Relaxed structures: I-4 Ni3P(110) on Fm-3m TiN(100)

1 cell of Ni3P(110) on 3 of TiN(100), with [001] along [001]; the film is strained by +1.5% and −1.9% in the plane and +0.6% along its normal. The learned potential PET-MAD placed the film on the substrate, for up to three pairs of terminations. DFT then relaxed up to 6 Å on each side of the interface, with the rest of the substrate held and the rest of the film rigid, and the same atoms of each slab alone.

The strained slab of I-4 Ni3P(110) alone (24 Ni and 8 P atoms), relaxed in r2SCAN+rVV10:
32
Lattice="2.9929 2.9929 0 -5.9858 2.9929 0 0 0 24" pbc="T T F"
Ni 1.227 3.753 6.594
Ni -3.687 4.325 6.592
P -5.665 3.31 6.737
Ni -1.162 4.707 6.863
P -2.228 2.789 7.125
Ni -0.166 2.267 7.661
Ni 2.179 2.77 8.699
Ni -4.376 3.365 8.663
Ni -2.512 1.477 8.988
Ni -1.936 3.885 9.115
Ni 0.012 2.029 10.036
P -5.476 2.867 10.39
P -1.932 2.51 10.872
Ni -3.655 4.058 10.981
Ni 1.545 3.406 11.339
Ni -0.853 4.442 11.316
Ni -5.311 2.926 12.634
Ni -0.4 2.336 12.691
Ni -2.733 3.122 13.006
P 1.715 1.862 13.082
P -0.947 4.304 13.6
Ni 1.217 3.798 13.942
Ni -2.894 4.856 14.842
Ni 0.699 1.269 14.977
Ni -3.402 2.41 15.318
Ni -0.996 2.966 15.275
Ni 1.483 3.624 16.31
P -3.977 4.541 16.825
Ni -5.069 2.633 17.128
P -0.469 4.116 17.222
Ni -0.014 2.03 17.381
Ni -2.432 3.096 17.396
